Relaxed structures from a DFT study of a Si dangling bond (backed by two Si and one O) near the interface of HfO2/SiO2 on Si(001)

They can include metastable forms and reference structures, such as a clean host or a free molecule. Learned potentials proposed many of the starting structures, and made any amorphous part.

A reaction's end (H5Hf33O130Si122, charge +1), relaxed in r2SCAN:
290
Lattice="10.8885 0 0 0 10.8885 0 1.0762 -0.3654 37.9438" pbc="T T T"
O 2.87 2.732 0.118
O 8.323 8.11 0.19
Si 4.026 3.878 0.269
Si 9.468 9.26 0.255
Si 1.611 1.731 0.406
Si 2.014 7.052 0.35
Si 4.116 9.382 0.405
Si 7.201 6.967 0.485
Si 7.579 1.841 0.641
Si 9.237 3.607 0.601
Si 0.26 8.151 1.523
Si 2.837 0.046 1.596
Si 5.664 2.776 1.609
Si 8.501 0.005 1.736
Si 3.029 5.473 1.712
Si 5.64 8.19 1.734
Si 8.319 5.391 1.785
Si 0.134 2.76 1.854
Si 4.282 1.366 2.959
Si 9.799 6.8 2.984
Si 1.542 9.531 2.987
Si 6.946 4.084 3.131
Si 1.578 4.164 3.07
Si 4.352 6.8 3.121
Si 7.03 9.563 3.051
Si 9.807 1.3 3.197
Si 5.636 0.027 4.382
Si 2.947 2.738 4.365
Si 8.361 2.701 4.437
Si 0.225 5.495 4.433
Si 2.921 8.186 4.378
Si 8.417 8.164 4.363
Si 5.656 5.451 4.512
Si 0.273 10.829 4.49
Si 1.622 1.371 5.779
Si 6.99 1.361 5.779
Si 4.264 4.077 5.795
Si 9.744 4.094 5.768
Si 1.578 6.846 5.779
Si 7.067 6.825 5.789
Si 4.29 9.54 5.758
Si 9.745 9.496 5.792
Si 8.371 -0.006 7.111
Si 0.225 2.727 7.123
Si 5.647 2.728 7.136
Si 2.921 5.47 7.128
Si 5.67 8.183 7.126
Si 2.96 0.016 7.157
Si 8.401 5.448 7.158
Si 0.215 8.158 7.161
Si 4.323 1.377 8.521
Si 9.727 1.36 8.471
Si 1.571 4.113 8.487
Si 7.008 4.082 8.496
Si 4.303 6.807 8.488
Si 9.752 6.806 8.534
Si 1.578 9.528 8.498
Si 7.035 9.541 8.498
Si 11.064 -0.022 9.829
Si 8.356 2.705 9.849
Si 2.963 2.783 9.835
Si 5.702 0.02 9.864
Si 5.656 5.445 9.861
Si 11.106 5.44 9.882
Si 2.959 8.178 9.854
Si 8.375 8.174 9.877
Si 1.57 1.379 11.074
Si 9.691 4.083 11.195
Si 1.592 6.819 11.216
Si 6.996 6.815 11.225
Si 4.361 9.534 11.198
Si 7.034 1.356 11.285
Si 4.324 4.103 11.273
Si 9.712 9.535 11.268
Si 2.974 0.085 12.405
Si 11.067 2.654 12.433
Si 2.971 5.513 12.606
Si 8.346 5.46 12.579
Si 5.686 8.181 12.633
Si 11.116 8.171 12.58
Si 8.335 -0.041 12.698
Si 5.684 2.726 12.659
Si 1.533 4.04 13.711
Si 1.674 9.606 13.749
Si 4.286 1.31 13.936
Si 9.791 1.323 13.929
Si 9.739 6.815 13.938
Si 7.018 4.119 14.033
Si 4.257 6.919 14.049
Si 7.006 9.481 14.16
Si 2.627 2.517 15.069
Si 10.945 5.181 15.079
Si 0.562 0.182 15.169
Si 8.734 2.966 15.193
Si 3.281 8.771 15.228
Si 5.098 10.399 15.248
Si 5.851 5.764 15.315
Si 8.244 7.846 15.466
O 1.573 1.388 15.613
O 9.851 4.081 15.682
O 7.064 6.762 15.766
H 0.851 5.808 16.159
O 3.053 3.341 16.403
O 8.181 2.185 16.517
H 5.375 -0.054 16.648
O 11.199 10.243 16.566
O 5.105 5.416 16.72
O 2.489 8.647 16.691
O 8.91 8.104 16.953
Si 1.283 9.358 17.541
O 6.473 3.559 17.879
Si 7.854 2.724 18.009
Si 2.587 3.388 17.953
O 10.026 5.917 17.98
O 1.063 3.981 18.076
Si 5.308 4.653 18.121
Si 9.784 7.506 18.195
O 11.223 8.245 18.232
O 9.218 3.478 18.506
O 2.678 1.9 18.555
O 3.822 4.215 18.637
Si 10.496 4.501 18.642
O 1.964 10.262 18.697
O 7.436 1.515 18.972
O 5.942 5.577 19.293
Si 2.066 0.77 19.516
O 9.001 7.74 19.628
O 0.566 1.294 19.881
O 6.664 10.081 19.98
O 10.719 4.76 20.213
Si 7.53 0.555 20.252
O 9.127 0.268 20.431
Si 6.377 5.194 20.807
O 2.931 0.597 20.867
Si 10.389 1.045 21.044
O 7.823 4.543 21.087
Si 9.191 7.998 21.222
Hf 5.993 8.809 21.305
O 5.277 4.159 21.439
O 6.368 6.666 21.512
O 7.078 1.218 21.647
O 10.357 8.966 21.585
O 3.249 5.767 21.666
Hf 9.713 4.477 21.819
O 10.026 2.428 21.893
O 4.143 8.243 21.899
O 7.848 8.574 22.048
O 9.319 6.59 22.083
O 1.543 7.706 22.15
O 2.837 3.155 22.168
Si 3.882 4.373 22.192
O 11.048 0.294 22.326
Si 3.006 7.193 22.372
O 5.392 10.284 22.572
Hf 3.136 1.046 22.777
O 11.283 4.825 23.144
Hf 0.687 9.246 23.116
Hf 7.571 6.64 23.326
O 2.579 9.969 23.287
Hf 6.571 0.86 23.529
O 4.892 1.965 23.577
O 1.583 1.826 23.737
O 6.46 5.013 23.828
Hf 10.427 1.555 23.94
O 3.834 4.604 23.853
O 8.4 1.996 24.007
O 8.85 4.874 23.951
O 3.334 7.211 24.05
O 5.871 7.619 24.046
Hf 4.433 9.2 24.117
Hf 1.836 3.84 24.169
Hf 10.42 6.045 24.724
O 11.451 7.842 24.657
O 10.625 10.62 24.726
O 8.715 7.462 24.784
O 6.211 10.156 24.888
Hf 7.499 3.617 25.014
Hf 5.028 5.932 24.986
O 3.708 0.348 25.061
O 10.986 3.082 25.256
O 6.57 1.682 25.544
O 1.365 5.491 25.466
Hf 4.53 2.213 25.708
O 2.704 3.025 25.902
O 5.579 4.022 25.944
Hf 2.144 7.328 26.002
O 3.704 8.782 26.025
O 6.685 6.285 26.332
O 3.746 6.032 26.512
O 8.596 9.78 26.517
O 9.774 6.004 26.603
Hf 6.815 -0.231 26.745
Hf 8.285 7.597 26.773
Hf 10.515 10.434 26.773
O 1.445 0.789 26.855
O 7.982 3.763 26.916
O 1.27 9.132 26.863
Hf 3.014 10.487 26.892
O 9.914 1.464 27.04
Hf 0.927 2.729 27.144
O 4.674 0.915 27.356
O 6.483 8.834 27.555
Hf 6.494 4.927 27.892
O 9.964 7.953 28.012
O 1.922 6.908 28.068
O 7.252 1.142 28.192
O 10.377 3.922 28.208
O 2.226 3.801 28.324
Hf 8.863 2.505 28.375
O 4.888 3.686 28.475
Hf 3.363 5.483 28.49
O 8.013 6.176 28.553
Hf 9.945 5.869 28.732
O 5.206 6.406 28.851
O 2.765 9.722 28.858
O 10.61 10.343 28.867
Hf 0.824 8.522 28.963
Hf 5.579 1.884 29.193
O 0.909 1.883 29.359
O 7.282 3.473 29.413
Hf 5.748 8.344 29.377
O 5.387 10.495 29.66
O 3.714 1.518 29.912
O 11.045 6.955 30.116
Hf 2.347 2.985 30.2
O 9.25 1.878 30.285
O 2.885 5.127 30.387
O 7.364 8.221 30.363
Hf 3.582 10.368 30.513
Hf 10.892 0.499 30.564
O 9.516 4.657 30.755
O 4.395 8.483 30.897
O 0.925 9.375 30.877
O 5.854 2.479 31.252
Hf 7.912 3.248 31.384
O 1.93 0.869 31.612
O 1.05 3.699 31.668
Si 7.694 8.412 31.928
Si 10.568 4.514 31.96
O 3.507 3.399 32.083
O 7.051 4.924 32.08
Hf 11.15 7.88 32.116
O 9.157 7.864 32.202
O 9.88 0.086 32.268
O 2.379 7.225 32.256
O 7.441 9.963 32.315
Si 4.824 2.595 32.513
Hf 2.503 5.198 32.457
O 11.215 5.832 32.617
O 7.813 1.727 32.693
O 3.192 9.846 32.707
O 6.491 7.596 32.755
Si 8.41 0.249 32.886
O 4.243 1.125 32.913
Hf 4.04 7.966 32.948
Si 2.729 0.482 32.994
O 4.709 5.95 32.966
O 9.767 3.606 33.088
Si 6.36 5.945 33.089
O 5.458 3.291 33.856
O 11.169 8.742 33.922
O 1.91 0.792 34.32
O 2.369 5.245 34.426
O 8.287 0.068 34.537
O 7.18 5.834 34.502
Si 10.008 3.485 34.73
O 3.391 7.649 34.816
O 11.512 2.903 35.087
O 9.226 7.492 35.238
O 3.487 2.548 35.338
O 8.809 2.552 35.303
O 9.646 4.947 35.298
Si 10.716 8.179 35.349
Si 7.811 1.305 35.436
Si 1.955 1.964 35.444
Si 5.102 2.829 35.383
Si 2.409 6.498 35.441
Si 8.469 6.077 35.467
O 6.233 1.611 35.605
O 11.809 7.074 35.793
O 5.426 3.845 36.612
O 10.673 9.302 36.588
H 8.904 -0.088 36.822
O 1.858 1.272 36.908
O 2.847 5.898 36.894
O 8.308 0.675 36.975
O 7.85 6.003 36.968
H 5.854 9.595 37.144
H 10.758 3.61 37.19
O 4.118 7.881 37.858

A reaction's end (H5Hf33O130Si122, charge +1), relaxed in r2SCAN:
290
Lattice="10.8885 0 0 0 10.8885 0 1.0762 -0.3654 37.9438" pbc="T T T"
O 2.914 2.674 0.066
O 8.327 8.127 0.167
Si 9.476 9.277 0.239
Si 4.04 3.852 0.309
Si 1.603 1.738 0.416
Si 2.013 7.062 0.352
Si 4.095 9.406 0.426
Si 7.208 6.991 0.48
Si 7.525 1.817 0.597
Si 9.19 3.6 0.598
Si 0.251 8.157 1.524
Si 2.819 0.061 1.627
Si 8.502 0.023 1.704
Si 5.683 2.792 1.672
Si 3.023 5.475 1.71
Si 5.645 8.215 1.729
Si 0.119 2.79 1.84
Si 8.311 5.405 1.786
Si 4.272 1.386 2.984
Si 9.793 6.809 2.987
Si 1.527 9.531 3
Si 7.043 9.588 3.04
Si 1.567 4.174 3.074
Si 4.353 6.815 3.113
Si 9.801 1.309 3.179
Si 6.943 4.124 3.162
Si 5.639 0.037 4.383
Si 8.364 2.716 4.434
Si 2.933 2.753 4.38
Si 0.218 5.507 4.438
Si 2.92 8.195 4.38
Si 8.412 8.179 4.362
Si 0.262 -0.04 4.49
Si 5.651 5.483 4.53
Si 1.612 1.382 5.788
Si 6.991 1.377 5.778
Si 4.258 4.096 5.8
Si 9.742 4.103 5.773
Si 1.576 6.857 5.781
Si 7.066 6.85 5.801
Si 9.739 9.511 5.792
Si 4.292 9.55 5.759
Si 8.367 0.008 7.113
Si 0.22 2.739 7.132
Si 5.645 2.743 7.135
Si 2.916 5.483 7.135
Si 5.668 8.201 7.136
Si 2.958 0.027 7.157
Si 8.399 5.461 7.16
Si 0.211 8.172 7.16
Si 4.322 1.39 8.52
Si 9.722 1.371 8.476
Si 1.568 4.125 8.492
Si 7.005 4.094 8.498
Si 4.301 6.819 8.493
Si 9.751 6.819 8.535
Si 1.576 9.539 8.499
Si 7.033 9.557 8.504
Si 11.062 -0.012 9.831
Si 2.962 2.793 9.836
Si 5.699 0.035 9.869
Si 8.352 2.717 9.852
Si 5.654 5.456 9.864
Si 11.103 5.453 9.885
Si 2.956 8.19 9.858
Si 8.373 8.186 9.878
Si 1.569 1.389 11.075
Si 9.689 4.094 11.197
Si 1.59 6.829 11.22
Si 6.995 6.826 11.226
Si 4.359 9.545 11.2
Si 7.032 1.368 11.289
Si 4.323 4.113 11.275
Si 9.711 9.545 11.27
Si 2.972 0.094 12.406
Si 11.066 2.664 12.434
Si 2.969 5.522 12.607
Si 8.345 5.47 12.581
Si 5.685 8.191 12.635
Si 11.114 8.181 12.584
Si 8.333 -0.031 12.7
Si 5.682 2.736 12.662
Si 1.533 4.048 13.713
Si 1.674 9.615 13.751
Si 4.285 1.318 13.938
Si 9.792 1.332 13.93
Si 9.738 6.823 13.94
Si 7.018 4.128 14.034
Si 4.257 6.926 14.05
Si 7.005 9.491 14.163
Si 2.626 2.523 15.069
Si 10.944 5.189 15.081
Si 0.562 0.19 15.171
Si 8.735 2.974 15.192
Si 3.281 8.777 15.228
Si 5.852 5.772 15.315
Si 5.096 10.407 15.251
Si 8.243 7.854 15.467
O 1.571 1.397 15.618
O 9.851 4.089 15.686
O 7.061 6.772 15.771
H 0.85 5.815 16.161
O 3.057 3.347 16.404
O 8.18 2.192 16.516
O 11.199 10.249 16.568
H 5.371 -0.047 16.651
O 5.108 5.417 16.721
O 2.487 8.648 16.69
O 8.909 8.109 16.956
Si 1.282 9.361 17.539
O 6.469 3.555 17.888
Si 7.855 2.724 18.009
Si 2.588 3.392 17.952
O 10.027 5.92 17.983
O 1.063 3.982 18.076
Si 5.308 4.654 18.122
Si 9.785 7.51 18.195
O 11.222 8.25 18.234
O 9.217 3.48 18.508
O 2.682 1.904 18.555
O 3.821 4.22 18.64
Si 10.497 4.502 18.639
O 1.967 10.263 18.696
O 7.445 1.511 18.969
O 5.944 5.578 19.294
Si 2.07 0.77 19.512
O 9.002 7.739 19.63
O 0.57 1.294 19.88
O 6.671 10.076 19.978
Si 7.536 0.551 20.249
O 10.722 4.758 20.212
O 9.133 0.262 20.433
Si 6.38 5.189 20.805
O 2.935 0.595 20.864
Si 10.395 1.041 21.043
O 7.826 4.54 21.088
Si 9.194 7.993 21.222
Hf 5.998 8.802 21.299
O 5.281 4.153 21.437
O 6.37 6.661 21.513
O 7.082 1.214 21.644
O 10.358 8.961 21.59
O 3.253 5.761 21.664
Hf 9.717 4.471 21.815
O 10.031 2.422 21.894
O 4.15 8.236 21.904
O 7.849 8.569 22.049
O 9.324 6.585 22.084
O 1.548 7.702 22.148
O 2.84 3.15 22.166
Si 3.886 4.366 22.189
O 11.056 0.29 22.324
Si 3.01 7.186 22.371
O 5.397 10.278 22.568
Hf 3.141 1.04 22.772
O 11.287 4.819 23.143
Hf 0.693 9.24 23.116
Hf 7.574 6.632 23.324
O 2.585 9.964 23.286
Hf 6.575 0.853 23.524
O 4.896 1.958 23.576
O 1.59 1.818 23.737
O 6.464 5.004 23.827
Hf 10.433 1.548 23.937
O 3.838 4.597 23.851
O 8.405 1.988 24.006
O 8.855 4.866 23.951
O 3.337 7.202 24.049
O 5.876 7.609 24.049
Hf 4.439 9.19 24.112
Hf 1.841 3.832 24.166
Hf 10.425 6.038 24.72
O 11.457 7.834 24.656
O 10.63 10.611 24.724
O 8.72 7.453 24.783
O 6.219 10.146 24.882
Hf 7.505 3.608 25.011
Hf 5.034 5.922 24.984
O 3.717 0.339 25.061
O 10.992 3.074 25.254
O 6.574 1.671 25.543
O 1.37 5.483 25.465
Hf 4.535 2.205 25.706
O 2.709 3.017 25.901
O 5.585 4.012 25.943
Hf 2.151 7.319 25.998
O 3.711 8.772 26.021
O 6.692 6.274 26.332
O 3.753 6.02 26.512
O 8.603 9.768 26.515
O 9.778 5.993 26.601
Hf 6.824 -0.241 26.738
Hf 8.292 7.585 26.77
Hf 10.522 10.423 26.77
O 1.451 0.778 26.852
O 7.988 3.753 26.914
O 1.276 9.122 26.861
Hf 3.021 10.478 26.888
O 9.921 1.453 27.037
Hf 0.934 2.719 27.14
O 4.677 0.909 27.358
O 6.486 8.824 27.548
Hf 6.5 4.917 27.89
O 9.97 7.941 28.012
O 1.932 6.899 28.068
O 7.259 1.128 28.19
O 10.384 3.909 28.204
O 2.231 3.79 28.325
Hf 8.868 2.494 28.368
O 4.894 3.673 28.473
Hf 3.37 5.473 28.487
O 8.019 6.164 28.553
Hf 9.952 5.857 28.73
O 5.213 6.395 28.851
O 2.769 9.712 28.853
O 10.615 10.332 28.866
Hf 0.83 8.51 28.96
Hf 5.586 1.871 29.189
O 0.925 1.867 29.36
O 7.285 3.457 29.412
Hf 5.758 8.336 29.372
O 5.389 10.482 29.658
O 3.726 1.505 29.925
O 11.058 6.94 30.112
Hf 2.358 2.97 30.199
O 9.265 1.87 30.278
O 2.906 5.103 30.388
O 7.38 8.233 30.352
Hf 3.582 10.351 30.509
Hf 10.897 0.489 30.562
O 9.527 4.654 30.741
O 4.398 8.47 30.889
O 0.937 9.365 30.874
O 5.858 2.467 31.257
Hf 7.925 3.235 31.379
O 1.939 0.857 31.617
O 1.055 3.684 31.663
Si 10.575 4.506 31.948
Si 7.71 8.41 31.919
O 3.519 3.384 32.103
O 7.065 4.906 32.089
Hf 11.163 7.87 32.116
O 2.39 7.208 32.25
O 9.169 7.854 32.191
O 9.891 0.084 32.274
O 7.454 9.954 32.327
Hf 2.506 5.184 32.45
Si 4.832 2.569 32.514
O 11.229 5.816 32.618
O 7.816 1.711 32.667
O 6.502 7.59 32.733
O 3.204 9.833 32.709
Si 8.42 0.245 32.892
O 4.246 1.113 32.948
Hf 4.052 7.948 32.938
Si 2.73 0.465 32.999
O 4.728 5.936 32.959
O 9.754 3.602 33.066
Si 6.377 5.945 33.081
O 5.483 3.242 33.883
O 11.197 8.724 33.914
O 1.908 0.775 34.325
O 2.432 5.202 34.421
O 8.295 0.055 34.544
O 7.179 5.851 34.502
Si 9.962 3.485 34.712
O 3.408 7.629 34.805
O 11.45 2.868 35.079
O 9.248 7.494 35.231
O 3.406 2.6 35.328
O 8.729 2.572 35.251
O 9.627 4.944 35.282
Si 10.755 8.151 35.346
Si 1.889 1.947 35.447
Si 4.987 2.9 35.38
Si 2.436 6.466 35.428
Si 8.471 6.093 35.467
Si 7.936 1.226 35.555
O 6.112 1.473 35.594
O 11.815 6.989 35.727
H 5.812 0.857 36.289
O 5.458 3.804 36.62
O 10.804 9.243 36.583
O 1.853 1.266 36.91
O 2.877 5.899 36.891
O 7.849 6.016 36.965
O 8.11 0.802 37.072
H 10.723 3.639 37.197
H 5.806 9.655 37.152
O 4.11 7.903 37.86

A reaction's end (H5Hf33O130Si122, charge +1), relaxed in r2SCAN:
290
Lattice="10.8885 0 0 0 10.8885 0 1.0762 -0.3654 37.9438" pbc="T T T"
O 3.019 8.253 0.045
O 2.856 2.725 0.14
O 8.298 8.129 0.199
Si 9.457 9.274 0.235
Si 4.042 3.85 0.26
Si 1.547 1.793 0.378
Si 1.962 6.997 0.371
Si 7.511 1.795 0.537
Si 7.222 6.948 0.455
Si 9.176 3.585 0.579
Si 3.944 9.267 0.872
Si 0.222 8.135 1.523
Si 5.684 2.784 1.632
Si 8.495 0.026 1.692
Si 2.768 0.162 1.658
Si 3.027 5.439 1.709
Si 8.314 5.382 1.787
Si 5.71 8.142 1.817
Si 0.086 2.787 1.853
Si 4.303 1.403 2.998
Si 9.784 6.789 3
Si 1.528 9.486 2.999
Si 6.938 4.093 3.15
Si 1.566 4.151 3.079
Si 7.07 9.598 3.07
Si 9.794 1.287 3.183
Si 4.323 6.76 3.155
Si 5.641 0.027 4.4
Si 2.936 2.743 4.393
Si 8.363 2.699 4.437
Si 0.219 5.486 4.443
Si 2.923 8.174 4.408
Si 8.42 8.164 4.381
Si 5.667 5.446 4.546
Si 0.273 10.841 4.494
Si 1.62 1.369 5.799
Si 6.995 1.367 5.791
Si 4.258 4.079 5.819
Si 9.739 4.086 5.778
Si 1.567 6.836 5.797
Si 7.067 6.835 5.812
Si 4.295 9.541 5.774
Si 9.754 9.493 5.802
Si 8.377 -0.003 7.119
Si 0.22 2.725 7.138
Si 2.918 5.47 7.149
Si 5.67 8.186 7.148
Si 2.96 0.014 7.172
Si 5.647 2.729 7.151
Si 8.401 5.446 7.169
Si 0.215 8.157 7.178
Si 4.324 1.376 8.534
Si 9.727 1.359 8.487
Si 1.57 4.11 8.501
Si 7.008 4.082 8.509
Si 4.303 6.807 8.506
Si 9.751 6.803 8.547
Si 1.579 9.525 8.513
Si 7.041 9.543 8.51
Si 11.065 -0.024 9.842
Si 2.964 2.781 9.848
Si 5.706 0.023 9.876
Si 8.356 2.705 9.862
Si 5.658 5.444 9.875
Si 11.106 5.438 9.895
Si 2.96 8.178 9.87
Si 8.376 8.173 9.889
Si 1.572 1.378 11.086
Si 9.691 4.082 11.208
Si 1.592 6.817 11.229
Si 6.997 6.814 11.238
Si 4.364 9.534 11.208
Si 7.035 1.357 11.299
Si 4.325 4.101 11.286
Si 9.713 9.533 11.28
Si 2.978 0.084 12.415
Si 11.068 2.652 12.444
Si 2.972 5.512 12.616
Si 8.347 5.458 12.591
Si 5.688 8.182 12.644
Si 11.118 8.17 12.592
Si 8.336 -0.042 12.709
Si 5.686 2.725 12.672
Si 1.535 4.038 13.72
Si 1.678 9.605 13.757
Si 4.288 1.309 13.948
Si 9.793 1.321 13.938
Si 9.741 6.813 13.948
Si 7.019 4.118 14.045
Si 4.259 6.919 14.057
Si 7.008 9.481 14.171
Si 2.629 2.517 15.079
Si 10.948 5.18 15.089
Si 0.564 0.179 15.177
Si 8.736 2.962 15.203
Si 3.283 8.77 15.238
Si 5.851 5.765 15.325
Si 5.1 10.398 15.26
Si 8.247 7.845 15.475
O 1.573 1.387 15.616
O 9.854 4.078 15.684
O 7.065 6.762 15.768
H 0.857 5.808 16.165
O 3.054 3.344 16.408
O 8.185 2.178 16.523
O 11.201 10.238 16.57
H 5.379 -0.055 16.658
O 5.098 5.422 16.725
O 2.489 8.643 16.696
O 8.915 8.105 16.955
Si 1.284 9.356 17.55
O 6.476 3.565 17.86
Si 7.853 2.724 18.014
Si 2.587 3.387 17.961
O 10.026 5.914 17.976
O 1.063 3.981 18.076
Si 5.309 4.654 18.126
Si 9.785 7.502 18.201
O 11.225 8.24 18.235
O 9.219 3.477 18.503
O 2.68 1.897 18.553
O 3.825 4.213 18.64
Si 10.496 4.501 18.647
O 1.967 10.262 18.699
O 7.421 1.522 18.976
O 5.949 5.575 19.291
Si 2.07 0.769 19.523
O 8.998 7.738 19.626
O 0.57 1.295 19.881
O 6.666 10.08 19.975
O 10.721 4.764 20.215
Si 7.53 0.554 20.252
O 9.13 0.275 20.414
Si 6.383 5.196 20.809
O 2.937 0.596 20.868
Si 10.389 1.047 21.043
O 7.828 4.54 21.078
Si 9.193 8 21.221
Hf 5.995 8.812 21.308
O 5.281 4.162 21.435
O 6.377 6.671 21.506
O 7.084 1.214 21.648
O 10.363 8.966 21.57
O 3.251 5.766 21.657
Hf 9.714 4.477 21.825
O 10.027 2.43 21.888
O 4.143 8.242 21.88
O 7.854 8.581 22.048
O 9.32 6.593 22.078
O 1.544 7.706 22.141
O 2.844 3.153 22.163
Si 3.884 4.374 22.189
O 11.04 0.293 22.324
Si 3.008 7.194 22.363
O 5.387 10.29 22.57
Hf 3.144 1.046 22.783
O 11.288 4.827 23.139
Hf 0.688 9.244 23.111
Hf 7.577 6.648 23.327
O 2.578 9.967 23.28
Hf 6.574 0.86 23.532
O 4.899 1.971 23.576
O 1.584 1.824 23.729
O 3.836 4.608 23.847
O 6.465 5.019 23.817
Hf 10.429 1.552 23.943
O 8.855 4.875 23.944
O 8.403 1.996 24.001
O 3.339 7.215 24.039
O 5.874 7.626 24.034
Hf 4.432 9.202 24.115
Hf 1.839 3.839 24.166
O 11.455 7.839 24.649
Hf 10.424 6.044 24.725
O 10.626 10.614 24.721
O 8.723 7.463 24.782
O 6.213 10.157 24.885
O 3.709 0.35 25.048
Hf 7.499 3.618 25.005
Hf 5.033 5.935 24.977
O 10.99 3.085 25.249
O 6.574 1.682 25.541
O 1.372 5.491 25.461
Hf 4.535 2.215 25.708
O 2.708 3.023 25.895
O 5.582 4.024 25.93
Hf 2.148 7.329 25.997
O 3.707 8.784 26.017
O 6.69 6.286 26.322
O 3.753 6.035 26.503
O 8.597 9.777 26.515
O 9.78 6.004 26.601
Hf 6.816 -0.234 26.745
O 1.446 0.788 26.843
Hf 8.291 7.595 26.774
Hf 10.515 10.434 26.771
O 7.986 3.768 26.902
O 1.271 9.131 26.855
Hf 3.014 10.488 26.886
O 9.914 1.464 27.022
Hf 0.929 2.728 27.143
O 4.676 0.91 27.346
O 6.483 8.83 27.549
Hf 6.498 4.929 27.885
O 9.966 7.95 28.014
O 1.929 6.91 28.058
O 7.254 1.141 28.185
O 10.378 3.923 28.198
O 2.227 3.804 28.315
Hf 8.864 2.506 28.36
O 4.89 3.685 28.456
Hf 3.369 5.484 28.48
O 8.017 6.176 28.546
Hf 9.949 5.866 28.737
O 5.212 6.407 28.847
O 2.772 9.715 28.847
O 10.61 10.343 28.86
Hf 0.828 8.523 28.957
Hf 5.582 1.886 29.187
O 0.911 1.879 29.339
O 7.284 3.474 29.397
Hf 5.759 8.346 29.377
O 5.389 10.495 29.648
O 3.713 1.515 29.896
O 11.065 6.952 30.11
Hf 2.343 2.981 30.19
O 9.262 1.886 30.265
O 7.391 8.24 30.339
O 2.891 5.133 30.374
Hf 3.582 10.371 30.502
Hf 10.883 0.503 30.562
O 9.525 4.673 30.74
O 4.414 8.493 30.905
O 0.93 9.38 30.866
O 5.846 2.488 31.233
Hf 7.92 3.242 31.374
O 1.918 0.89 31.595
O 1.05 3.706 31.65
Si 7.718 8.414 31.909
Si 10.571 4.521 31.95
O 3.501 3.4 32.06
O 7.056 4.916 32.071
Hf 11.173 7.883 32.11
O 9.179 7.864 32.187
O 9.876 0.091 32.268
O 2.395 7.235 32.263
O 7.449 9.954 32.318
Hf 2.512 5.209 32.437
Si 4.819 2.6 32.496
O 7.81 1.717 32.637
O 11.229 5.832 32.616
O 6.516 7.582 32.715
O 3.159 9.85 32.676
Si 8.406 0.251 32.908
O 4.234 1.127 32.891
O 4.715 5.968 32.948
Si 2.716 0.488 32.972
Hf 4.065 7.989 32.953
O 9.755 3.607 33.062
Si 6.365 5.945 33.068
O 5.43 3.314 33.837
O 11.199 8.714 33.926
H 5.651 9.628 34.214
O 1.903 0.789 34.304
O 2.421 5.202 34.414
O 8.254 0.067 34.539
O 7.169 5.847 34.494
Si 9.968 3.451 34.71
H 5.157 9.382 34.724
O 3.393 7.636 34.824
O 11.493 2.904 35.068
O 9.244 7.473 35.248
O 3.474 2.543 35.34
O 8.784 2.518 35.265
O 9.621 4.919 35.285
Si 10.749 8.134 35.345
Si 1.937 1.974 35.411
Si 5.102 2.798 35.354
Si 8.469 6.065 35.445
Si 2.425 6.462 35.414
Si 7.804 1.248 35.539
O 6.187 1.57 35.524
O 11.809 6.979 35.755
O 5.43 3.803 36.609
O 10.793 9.224 36.593
O 1.829 1.288 36.889
O 2.889 5.902 36.885
O 8.138 0.774 37.047
O 7.843 5.997 36.956
H 10.767 3.65 37.208
